Relaxed point defects in Zr3Al3C5 (P63/mmc)

Each is one defect in a periodic cell, named by the atoms that it adds and removes. Nearby atoms may have rearranged, and its site needn't be the most stable one. Unless it was free, the lattice is the bulk crystal's, which may come from another functional.

One interstitial He atom (Al24C40HeZr24), relaxed in r2SCAN with the lattice free:
89
Lattice="6.7043 0.0007 0.0004 3.3515 -5.8057 0 -0.0018 -0.0009 -27.6629" pbc="T T T"
C 3.35 -3.877 -26.29
C 6.702 -3.873 -26.286
C 1.672 -0.969 -26.29
C 5.029 -0.969 -26.294
Zr 3.355 -1.935 -25.052
Zr 5.033 -4.837 -25.02
Zr 8.373 -4.845 -25.027
Zr 6.696 -1.94 -25.029
C 5.029 -2.905 -23.49
C 8.378 -2.906 -23.515
C 3.353 -0.001 -23.494
C 6.695 -0.007 -23.383
Al 3.313 -3.813 -22.761
Al 1.708 -1.033 -22.761
Al 4.987 -0.992 -22.759
Al 6.749 -3.847 -22.745
He 5.057 -4.824 -21.999
Al 6.687 -0.012 -20.891
C 3.345 -3.871 -20.731
C 6.717 -3.865 -20.72
C 1.674 -0.977 -20.732
C 5.025 -0.971 -20.732
Al 1.68 -2.903 -20.566
Al 5.028 -2.893 -20.608
Al 3.362 -0.007 -20.6
Al 3.356 -3.916 -18.724
Al 6.704 -3.871 -18.703
Al 1.64 -0.945 -18.723
Al 5.065 -0.949 -18.72
C 1.682 -2.902 -18.073
C 5.026 -2.902 -18.074
C 3.353 -0.006 -18.08
C 0 -0.002 -17.974
Zr 8.387 -4.841 -16.45
Zr 3.353 -1.937 -16.478
Zr 6.706 -1.931 -16.452
Zr 5.024 -4.842 -16.449
C 3.353 -3.869 -15.215
C 6.705 -3.872 -15.21
C 1.68 -0.971 -15.214
C 5.027 -0.97 -15.214
Zr 1.679 -2.902 -13.829
Zr 5.027 -2.902 -13.828
Zr 0.001 -0.003 -13.817
Zr 3.353 -0.005 -13.823
C 5.029 -4.842 -12.44
C 8.381 -4.842 -12.44
C 3.353 -1.934 -12.436
C 6.705 -1.934 -12.435
Zr 3.353 -3.866 -11.199
Zr 6.705 -3.866 -11.201
Zr 1.677 -0.975 -11.177
Zr 5.029 -0.974 -11.176
C 1.677 -2.902 -9.659
C 5.028 -2.902 -9.658
C 3.353 -0.006 -9.559
C 6.705 -0.005 -9.563
Al 5.028 -4.803 -8.934
Al 8.381 -4.802 -8.933
Al 3.352 -1.977 -8.917
Al 6.705 -1.976 -8.917
Al 3.353 -0.004 -7.057
Al 6.705 -0.004 -7.05
C 5.028 -4.842 -6.924
C 8.38 -4.842 -6.924
C 3.353 -1.939 -6.916
C 6.705 -1.939 -6.916
Al 5.029 -2.907 -6.796
Al 8.381 -2.907 -6.792
Al 5.028 -4.879 -4.925
Al 8.38 -4.879 -4.924
Al 3.353 -1.9 -4.908
Al 6.704 -1.9 -4.908
C 5.029 -2.909 -4.273
C 8.38 -2.908 -4.275
C 3.352 -5.805 -4.18
C 6.704 -5.805 -4.177
Zr 3.352 -3.878 -2.664
Zr 6.704 -3.878 -2.666
Zr 1.677 -0.964 -2.642
Zr 5.028 -0.964 -2.642
C 5.028 -4.837 -1.402
C 8.38 -4.837 -1.401
C 3.352 -1.94 -1.398
C 6.705 -1.94 -1.398
Zr 6.703 -5.804 -0.012
Zr 5.029 -2.908 -0.018
Zr 8.379 -2.907 -0.016
Zr 0.001 0 -0.006

One interstitial Li atom (Al24C40LiZr24), relaxed in r2SCAN with the lattice free:
89
Lattice="-3.3539 -5.8161 0.0005 -6.7079 0 0 0 0.0021 -27.6426" pbc="T T T"
C -6.711 -3.868 -26.286
C -3.348 -3.868 -26.286
C -5.029 -0.96 -26.28
C -1.675 -0.965 -26.293
Zr -5.029 -4.844 -25.081
Zr -6.708 -1.922 -25.056
Zr -3.351 -1.922 -25.056
Zr -8.383 -4.856 -25.01
C -10.032 -5.8 -23.457
C -6.735 -5.8 -23.457
C -5.029 -2.913 -23.545
C -1.675 -2.903 -23.286
Al -6.589 -3.852 -22.787
Al -3.469 -3.852 -22.787
Al -5.029 -1.098 -22.782
Al -1.675 -0.876 -22.746
Li -8.383 -4.921 -21.804
Al -1.675 -2.813 -20.949
C -6.737 -3.883 -20.752
C -3.322 -3.883 -20.752
C -5.029 -0.943 -20.744
C -1.675 -0.94 -20.708
Al -5.029 -2.91 -20.538
Al -3.312 -0.012 -20.455
Al -0.039 -0.012 -20.455
Al -6.767 -3.831 -18.72
Al -3.291 -3.831 -18.72
Al -5.029 -0.973 -18.684
Al -1.675 -1.037 -18.686
C -6.702 -5.805 -18.139
C -3.357 -5.805 -18.139
C -5.029 -2.914 -18.144
C -8.383 -2.906 -17.957
Zr -5.029 -4.841 -16.482
Zr -8.383 -4.834 -16.443
Zr -6.713 -1.941 -16.439
Zr -3.346 -1.941 -16.439
C -6.702 -3.876 -15.227
C -3.357 -3.876 -15.227
C -5.029 -0.966 -15.221
C -1.675 -0.961 -15.228
Zr -6.704 -5.812 -13.831
Zr -3.355 -5.812 -13.831
Zr -5.029 -2.906 -13.836
Zr -1.675 -2.903 -13.828
C -8.383 -4.845 -12.45
C -5.029 -4.845 -12.451
C -6.707 -1.932 -12.446
C -3.352 -1.932 -12.446
Zr -6.706 -3.867 -11.209
Zr -3.353 -3.867 -11.209
Zr -5.029 -0.97 -11.19
Zr -1.675 -0.97 -11.186
C -5.029 -2.902 -9.678
C -1.675 -2.901 -9.675
C -6.707 0 -9.58
C -3.352 0 -9.58
Al -8.383 -4.806 -8.943
Al -5.029 -4.803 -8.941
Al -6.705 -1.975 -8.925
Al -3.354 -1.975 -8.925
Al -6.707 0.001 -7.053
Al -3.352 0.001 -7.053
C -8.383 -4.844 -6.937
C -5.029 -4.844 -6.936
C -6.706 -1.936 -6.929
C -3.353 -1.936 -6.929
Al -8.383 -2.907 -6.791
Al -5.029 -2.907 -6.779
Al -8.383 -4.882 -4.936
Al -5.029 -4.884 -4.935
Al -6.708 -1.895 -4.919
Al -3.35 -1.895 -4.919
C -8.383 -2.908 -4.298
C -5.029 -2.907 -4.303
C -6.707 -5.809 -4.197
C -3.352 -5.809 -4.197
Zr -6.707 -3.877 -2.676
Zr -3.352 -3.877 -2.676
Zr -5.029 -0.956 -2.657
Zr -1.675 -0.957 -2.653
C -8.383 -4.838 -1.422
C -5.029 -4.838 -1.423
C -6.705 -1.936 -1.418
C -3.353 -1.936 -1.418
Zr -6.71 -5.808 -0.032
Zr -3.349 -5.808 -0.032
Zr -8.383 -2.908 -0.03
Zr -5.029 -2.901 -0.041

One interstitial N atom (Al24C40NZr24), relaxed in r2SCAN with the lattice free:
89
Lattice="-3.3532 -5.8137 0.0238 -6.7064 0 0 0 0.1136 -27.7957" pbc="T T T"
C -6.696 -3.707 -26.461
C -3.37 -3.707 -26.461
C -5.033 -0.77 -26.477
C -1.68 -0.777 -26.469
Zr -5.033 -4.645 -25.178
Zr -6.719 -1.728 -25.216
Zr -3.347 -1.728 -25.216
Zr -8.386 -4.608 -25.086
C -1.68 -2.546 -23.963
C -3.348 0.088 -23.65
C -0.012 0.088 -23.65
C -5.033 -2.84 -23.491
N -8.386 -3.459 -22.87
Al -1.68 -0.783 -22.91
Al -5.033 -0.886 -22.837
Al -6.58 -3.955 -22.721
Al -3.486 -3.955 -22.721
Al -8.386 -2.997 -20.953
C -1.68 -1.03 -20.864
C -5.033 -0.939 -20.792
C -6.661 -3.9 -20.708
C -3.405 -3.9 -20.708
Al -5.033 -2.873 -20.724
Al -6.732 -0.019 -20.608
Al -3.334 -0.019 -20.608
Al -1.68 -1.06 -18.785
Al -6.71 -3.856 -18.741
Al -3.356 -3.856 -18.741
Al -5.033 -0.982 -18.749
C -6.727 -0.021 -18.144
C -3.339 -0.021 -18.144
C -8.386 -2.928 -18.003
C -5.033 -2.896 -18.032
Zr -5.033 -4.853 -16.499
Zr -8.386 -4.84 -16.483
Zr -6.71 -1.949 -16.484
Zr -3.356 -1.949 -16.484
C -6.709 -3.88 -15.242
C -3.357 -3.88 -15.242
C -5.033 -0.966 -15.246
C -1.68 -0.965 -15.247
Zr -8.386 -2.9 -13.854
Zr -5.033 -2.903 -13.857
Zr -6.71 0.005 -13.867
Zr -3.356 0.005 -13.867
C -8.386 -4.837 -12.463
C -5.033 -4.837 -12.463
C -6.71 -1.925 -12.47
C -3.356 -1.925 -12.47
Zr -6.709 -3.853 -11.225
Zr -3.357 -3.853 -11.225
Zr -5.033 -0.96 -11.22
Zr -1.68 -0.958 -11.215
C -8.386 -2.883 -9.686
C -5.033 -2.884 -9.697
C -6.71 0.018 -9.6
C -3.356 0.018 -9.6
Al -8.386 -4.785 -8.96
Al -5.033 -4.78 -8.957
Al -6.705 -1.953 -8.953
Al -3.361 -1.953 -8.953
Al -3.356 0.029 -7.106
Al -0.004 0.029 -7.106
C -6.709 -1.907 -6.953
C -3.357 -1.907 -6.953
C -8.386 -4.815 -6.95
C -5.033 -4.813 -6.948
Al -5.033 -2.877 -6.807
Al -1.68 -2.877 -6.845
Al -8.386 -4.843 -4.953
Al -5.033 -4.846 -4.95
Al -6.714 -1.858 -4.946
Al -3.352 -1.858 -4.946
C -5.033 -2.866 -4.319
C -1.68 -2.868 -4.297
C -6.709 -5.766 -4.197
C -3.357 -5.766 -4.197
Zr -6.711 -3.831 -2.698
Zr -3.355 -3.831 -2.698
Zr -5.033 -0.915 -2.686
Zr -1.68 -0.911 -2.681
C -8.386 -4.782 -1.42
C -5.033 -4.79 -1.43
C -6.71 -1.884 -1.436
C -3.356 -1.884 -1.436
Zr -1.68 -2.854 -0.061
Zr -6.715 -5.74 -0.019
Zr -3.351 -5.74 -0.019
Zr -5.033 -2.844 -0.039

One interstitial F atom (Al24C40FZr24), relaxed in r2SCAN with the lattice free:
89
Lattice="-3.3526 -5.8077 0.0001 -6.7051 0 0 0 0.0004 -27.7667" pbc="T T T"
Zr -3.357 -5.799 -27.76
Zr -6.71 -5.802 -27.748
C -6.71 -3.871 -26.372
C -3.357 -3.871 -26.372
C -5.033 -0.962 -26.375
C -1.681 -0.962 -26.375
Zr -8.386 -4.831 -25.107
Zr -5.034 -4.831 -25.107
Zr -6.71 -1.938 -25.135
Zr -3.357 -1.938 -25.128
C -5.033 -2.903 -23.596
C -1.682 -2.903 -23.596
C -6.71 -5.801 -23.5
C -3.357 -5.8 -23.504
Al -5.037 -1.002 -22.864
Al -1.678 -1.002 -22.864
Al -6.71 -3.827 -22.848
Al -3.357 -3.831 -22.846
Al -6.71 -5.802 -20.981
Al -3.357 -5.801 -20.965
C -5.033 -0.963 -20.858
C -1.681 -0.963 -20.858
C -6.71 -3.866 -20.85
C -3.357 -3.866 -20.848
Al -5.034 -2.898 -20.715
Al -1.681 -2.898 -20.715
Al -5.031 -0.924 -18.856
Al -1.683 -0.924 -18.856
Al -6.71 -3.908 -18.84
Al -3.357 -3.905 -18.838
C -5.034 -2.896 -18.214
C -1.681 -2.896 -18.214
C -3.357 0 -18.113
C -0.005 0 -18.119
Zr -8.385 -4.843 -16.573
Zr -5.035 -4.843 -16.573
Zr -6.71 -1.928 -16.604
Zr -3.357 -1.926 -16.596
C -6.71 -3.865 -15.331
C -3.357 -3.866 -15.334
C -5.034 -0.967 -15.334
C -1.681 -0.967 -15.334
Zr -6.71 -5.806 -13.918
Zr -5.039 -2.896 -13.947
Zr -1.676 -2.896 -13.947
Zr -0.005 -0.004 -13.941
C -8.386 -4.837 -12.564
C -5.034 -4.837 -12.564
C -6.71 -1.932 -12.574
C -3.357 -1.932 -12.565
Zr -3.357 -3.868 -11.347
Zr -6.71 -3.841 -11.248
Zr -5.057 -0.978 -11.246
Zr -1.658 -0.978 -11.246
C -8.316 -2.86 -9.848
C -5.104 -2.86 -9.848
C -6.71 -0.078 -9.847
C -6.71 -5.805 -9.554
Al -8.467 -4.789 -8.977
Al -4.953 -4.789 -8.977
Al -3.357 -2.027 -8.976
Al -6.71 -1.933 -8.975
F -3.357 -3.869 -8.444
Al -6.71 -5.805 -7.203
C -8.355 -4.855 -6.892
C -5.065 -4.855 -6.892
C -6.71 -1.933 -6.927
C -3.357 -1.896 -6.892
Al -3.357 -5.799 -6.756
Al -5.029 -2.903 -6.755
Al -1.686 -2.903 -6.755
Al -8.319 -4.876 -4.912
Al -5.101 -4.876 -4.912
Al -6.71 -1.932 -4.887
Al -3.357 -1.854 -4.911
C -3.357 -5.801 -4.247
C -5.031 -2.902 -4.247
C -1.684 -2.902 -4.247
C -6.71 -5.804 -4.066
Zr -3.357 -3.868 -2.674
Zr -6.71 -3.878 -2.626
Zr -5.025 -0.96 -2.623
Zr -1.689 -0.96 -2.623
C -8.391 -4.833 -1.381
C -5.028 -4.833 -1.381
C -6.71 -1.933 -1.373
C -3.357 -1.939 -1.381
Zr -5.031 -2.904 0.001
Zr -1.684 -2.904 0.001

One interstitial O atom (Al24C40OZr24), relaxed in r2SCAN with the lattice free:
89
Lattice="3.351 5.7999 -0.0063 3.363 -5.8068 -0.0083 0.0602 -0.0048 -27.7734" pbc="T T T"
C 3.451 -3.867 -26.412
C 1.773 -0.964 -26.411
C 5.125 -0.966 -26.418
C 3.447 1.933 -26.415
Zr 3.463 -1.937 -25.165
Zr 1.761 0.975 -25.174
Zr 5.128 0.967 -25.154
Zr 3.442 3.87 -25.184
C 1.761 -2.92 -23.56
C 0.105 0.006 -23.593
C 1.761 2.916 -23.631
C 3.484 0.004 -23.517
Al 3.484 -3.866 -22.897
Al 1.776 -0.972 -22.942
Al 5.188 -0.996 -22.881
Al 3.39 1.965 -22.912
Al 1.751 -2.921 -21.091
Al 3.486 0.006 -21.12
C 1.847 -1.007 -20.977
C 3.427 -3.841 -20.905
Al 0.171 0.011 -20.869
C 3.419 1.934 -20.873
C 5.169 -0.941 -20.816
Al 1.748 2.918 -20.742
Al 1.979 -1.068 -18.978
O 0.653 0.165 -19.022
Al 3.348 -3.816 -18.847
Al 4.959 -0.972 -18.771
Al 3.409 1.91 -18.831
C 5.043 -2.93 -18.157
C 5.036 2.947 -18.095
C 3.359 0.001 -18.019
C 6.529 0.005 -17.824
Zr 3.332 -1.921 -16.473
Zr 1.668 0.974 -16.464
Zr 5.03 0.972 -16.497
Zr 3.348 3.866 -16.486
C 3.36 -3.85 -15.216
C 1.675 -0.96 -15.219
C 5.033 -0.968 -15.241
C 3.337 1.934 -15.229
Zr 5.031 -2.886 -13.846
Zr 3.352 0.008 -13.832
Zr 6.714 0.003 -13.836
Zr 5.029 2.909 -13.836
C 3.362 -1.925 -12.45
C 1.678 0.972 -12.45
C 5.034 0.973 -12.46
C 3.354 3.88 -12.451
Zr 3.365 -3.856 -11.209
Zr 1.684 -0.961 -11.18
Zr 5.04 -0.966 -11.188
Zr 3.359 1.947 -11.209
C 5.044 -2.891 -9.676
C 5.038 2.911 -9.67
C 3.363 0.005 -9.581
C 6.721 0.001 -9.585
Al 3.368 -1.964 -8.928
Al 1.687 1.014 -8.94
Al 5.042 1.008 -8.948
Al 3.36 3.838 -8.927
Al 3.374 -5.797 -7.058
Al 3.368 0.006 -7.05
C 3.372 -1.929 -6.928
C 1.691 0.974 -6.932
C 5.048 0.97 -6.94
C 3.366 3.874 -6.927
Al 1.693 -2.894 -6.81
Al 5.05 -2.897 -6.804
Al 3.374 -1.892 -4.92
Al 1.694 0.937 -4.931
Al 5.052 0.936 -4.94
Al 3.372 3.912 -4.919
C 1.699 -2.896 -4.282
C 1.693 2.907 -4.287
C 0.018 0.014 -4.187
C 3.375 0.01 -4.197
Zr 3.383 -3.868 -2.678
Zr 5.059 -0.957 -2.659
Zr 3.378 1.935 -2.675
Zr 1.702 -0.954 -2.649
C 3.384 -1.931 -1.413
C 1.702 0.978 -1.414
C 5.059 0.974 -1.42
C 3.377 3.873 -1.413
Zr 1.711 -2.897 -0.027
Zr 0.025 0.012 -0.021
Zr 3.386 0.008 -0.023
Zr 1.703 2.908 -0.033

One interstitial B atom (Al24BC40Zr24), relaxed in r2SCAN with the lattice free:
89
Lattice="-3.3437 -5.7952 -0.0006 -6.6875 0 0 0 -0.0025 -27.899" pbc="T T T"
Zr -6.686 -5.793 -27.813
Zr -8.319 -2.88 -27.803
Zr -5.053 -2.88 -27.803
Zr -6.686 -0.043 -27.792
C -6.686 -3.879 -26.453
C -5.002 -0.96 -26.457
C -1.682 -0.96 -26.457
C -3.342 -3.87 -26.372
Zr -8.361 -4.826 -25.169
Zr -5.011 -4.826 -25.169
Zr -6.686 -1.939 -25.179
Zr -3.342 -1.943 -25.191
C -8.355 -2.902 -23.651
C -5.017 -2.902 -23.651
C -10.03 -5.796 -23.565
C -6.686 -5.794 -23.542
Al -6.686 -3.826 -22.904
Al -3.342 -3.83 -22.905
Al -5.018 -1.005 -22.919
Al -1.667 -1.005 -22.919
Al -6.686 -5.795 -21.051
Al -10.03 -5.796 -21.014
C -6.686 -3.865 -20.902
C -3.342 -3.864 -20.904
C -5.014 -0.967 -20.909
C -1.671 -0.967 -20.909
Al -8.357 -2.898 -20.774
Al -5.015 -2.898 -20.774
Al -6.686 -3.908 -18.893
Al -3.342 -3.902 -18.89
Al -5.009 -0.93 -18.908
Al -1.675 -0.93 -18.908
C -5.014 -2.897 -18.26
C -1.67 -2.897 -18.26
C -6.686 -0.007 -18.169
C -3.342 -0.006 -18.158
Zr -8.357 -4.839 -16.621
Zr -5.015 -4.839 -16.621
Zr -6.686 -1.931 -16.65
Zr -3.342 -1.931 -16.644
C -6.686 -3.865 -15.38
C -3.342 -3.865 -15.38
C -5.015 -0.973 -15.383
C -1.67 -0.973 -15.383
Zr -8.356 -2.898 -14.001
Zr -5.015 -2.898 -14.001
Zr -6.686 -0.009 -13.99
Zr -3.342 -0.007 -13.984
C -8.355 -4.838 -12.608
C -5.016 -4.838 -12.608
C -6.686 -1.934 -12.599
C -3.342 -1.931 -12.604
Zr -6.686 -3.857 -11.362
Zr -3.342 -3.863 -11.383
Zr -5.019 -0.978 -11.338
Zr -1.665 -0.978 -11.338
C -8.357 -2.9 -9.833
C -5.015 -2.9 -9.833
C -6.686 -0.011 -9.748
C -3.342 -0.009 -9.66
Al -8.392 -4.782 -9.1
Al -4.98 -4.782 -9.1
Al -6.686 -1.975 -9.066
Al -3.342 -2.013 -9.084
Al -3.342 -0.01 -7.397
C -8.349 -4.843 -7.079
C -5.023 -4.843 -7.079
C -6.686 -1.944 -7.073
C -3.342 -1.929 -7.072
Al -6.686 -0.016 -7.145
Al -8.356 -2.906 -6.897
Al -5.016 -2.906 -6.897
Al -8.269 -4.931 -5.096
Al -5.103 -4.931 -5.096
Al -3.342 -1.79 -5.085
Al -6.686 -1.908 -5.035
C -8.354 -2.902 -4.472
C -5.018 -2.902 -4.472
C -6.686 -0.021 -4.363
C -6.686 -5.793 -4.198
Zr -3.342 -3.853 -3.25
Zr -6.686 -3.872 -2.65
Zr -5.013 -0.951 -2.628
Zr -1.671 -0.951 -2.628
C -8.559 -4.711 -1.425
C -4.813 -4.711 -1.425
C -3.342 -2.17 -1.43
C -6.686 -1.932 -1.38
B -3.342 -3.866 -1.152
